Relaxed crystal structures

Bi2Cu4S5 (R-3m), relaxed in r2SCAN:
{"group": "R-3m", "cell": {"a": 3.744, "c": 52.335}, "sites": [["Bi", "6c", 0, 0, 0.3717], ["Cu", "6c", 0, 0, 0.0946], ["Cu", "6c", 0, 0, 0.1843], ["S", "3a", 0, 0, 0], ["S", "6c", 0, 0, 0.1371], ["S", "6c", 0, 0, 0.2564]]}

BaMg2Fe2Cu2P4 (I4mm), relaxed in r2SCAN:
{"group": "I4mm", "cell": {"a": 3.865, "c": 24.803}, "sites": [["Fe", "4b", 0, 0.5, 0], ["Cu", "4b", 0, 0.5, 0.2437], ["P", "2a", 0, 0, 0.9512], ["P", "2a", 0, 0, 0.5535], ["P", "2a", 0, 0, 0.1813], ["P", "2a", 0, 0, 0.7959], ["Mg", "2a", 0, 0, 0.0802], ["Mg", "2a", 0, 0, 0.6637], ["Ba", "2a", 0, 0, 0.3658]]}

SrMg2Fe2Cu2P4 (I4mm), relaxed in PBEsol:
{"group": "I4mm", "cell": {"a": 3.788, "c": 23.43}, "sites": [["Fe", "4b", 0, 0.5, 0], ["Cu", "4b", 0, 0.5, 0.2536], ["P", "2a", 0, 0, 0.9542], ["P", "2a", 0, 0, 0.5496], ["P", "2a", 0, 0, 0.1891], ["P", "2a", 0, 0, 0.8112], ["Mg", "2a", 0, 0, 0.0813], ["Mg", "2a", 0, 0, 0.6661], ["Sr", "2a", 0, 0, 0.376]]}

MgCoCu (Imma), relaxed in r2SCAN:
{"group": "Imma", "cell": {"a": 5.009, "b": 4.775, "c": 6.898}, "sites": [["Mg", "4e", 0, 0.25, 0.6298], ["Co", "4a", 0, 0, 0], ["Cu", "4c", 0.25, 0.25, 0.25]]}

MgCoCuSn (F-43m), relaxed in r2SCAN:
{"group": "F-43m", "cell": {"a": 6.255}, "sites": [["Sn", "4a", 0, 0, 0], ["Mg", "4b", 0.5, 0.5, 0.5], ["Co", "4c", 0.25, 0.25, 0.25], ["Cu", "4d", 0.75, 0.75, 0.75]]}

LaCo2Cu3 (Cmmm), relaxed in r2SCAN:
{"group": "Cmmm", "cell": {"a": 4.975, "b": 8.908, "c": 4.085}, "sites": [["La", "2a", 0, 0, 0], ["Cu", "4i", 0, 0.3277, 0], ["Cu", "2c", 0.5, 0, 0.5], ["Co", "4f", 0.25, 0.25, 0.5]]}

Co3Cu5 (Pmmm), relaxed in r2SCAN:
{"group": "Pmmm", "cell": {"a": 2.525, "b": 3.489, "c": 10.194}, "sites": [["Co", "1a", 0, 0, 0], ["Co", "2t", 0.5, 0.5, 0.1186], ["Cu", "2q", 0, 0, 0.2485], ["Cu", "2t", 0.5, 0.5, 0.3735], ["Cu", "1c", 0, 0, 0.5]]}

CaMgCo2Cu2 (Imm2), relaxed in r2SCAN:
{"group": "Imm2", "cell": {"a": 5.236, "b": 4.889, "c": 7.074}, "sites": [["Ca", "2a", 0, 0, 0.628], ["Mg", "2b", 0, 0.5, 0.3651], ["Co", "4d", 0, 0.2485, 0.0046], ["Cu", "4c", 0.2486, 0, 0.2534]]}
